Relaxed point defects in Co5Ga (P4/mmm)

Each is one defect in a periodic cell, named by the atoms that it adds and removes. Nearby atoms may have rearranged, and its site needn't be the most stable one. Unless it was free, the lattice is the bulk crystal's, which may come from another functional.

One interstitial H atom (Co50Ga10H, net moment 84.4 μB), relaxed in r2SCAN with the lattice free:
61
Lattice="7.1439 -3.572 0 3.572 7.1439 0 0 0 10.7031" pbc="T T T"
Co 3.591 -1.78 0.006
Co 7.113 -1.779 0.006
Co 1.802 -0.031 0.006
Co 5.37 0.011 0.006
Co 8.938 0.053 0.006
H 1.798 1.797 0.006
Co 3.626 1.801 0.006
Co 7.148 1.802 0.006
Co 5.374 3.59 0.006
Co 8.937 3.576 0.006
Co 3.584 5.369 0.006
Co 5.37 -1.78 1.837
Ga 0.006 0.002 1.836
Ga 3.593 0.006 1.836
Ga 7.146 0.017 1.836
Co 5.37 1.802 1.837
Co 8.936 1.797 1.837
Ga 3.589 3.592 1.836
Ga 7.156 3.583 1.832
Co 5.375 5.369 1.837
Co 1.798 1.797 1.867
Co 3.587 -1.777 3.66
Co 7.153 -1.777 3.658
Co 1.799 0.009 3.658
Co 5.37 0.011 3.66
Co 3.586 1.799 3.658
Co 7.152 1.799 3.66
Co 1.796 3.585 3.658
Co 5.372 3.586 3.66
Co 8.94 3.58 3.66
Co 3.584 5.369 3.66
Co 5.372 -1.776 5.357
Co 0.012 0.01 5.357
Co 3.585 0.011 5.357
Co 7.154 0.011 5.357
Co 1.798 1.797 5.357
Co 5.368 1.799 5.357
Co 8.94 1.795 5.357
Co 3.584 3.584 5.357
Co 7.156 3.583 5.357
Co 5.371 5.371 5.357
Co 3.587 -1.777 7.055
Co 7.153 -1.777 7.057
Co 1.799 0.009 7.057
Co 5.37 0.011 7.054
Co 3.586 1.799 7.057
Co 7.152 1.799 7.055
Co 1.796 3.585 7.057
Co 5.372 3.586 7.055
Co 8.94 3.58 7.055
Co 3.584 5.369 7.054
Co 1.798 1.797 8.848
Co 5.37 -1.78 8.878
Ga 0.006 0.002 8.879
Ga 3.593 0.006 8.879
Ga 7.146 0.017 8.879
Co 5.37 1.802 8.878
Co 8.936 1.797 8.878
Ga 3.589 3.592 8.879
Ga 7.156 3.583 8.883
Co 5.375 5.369 8.878
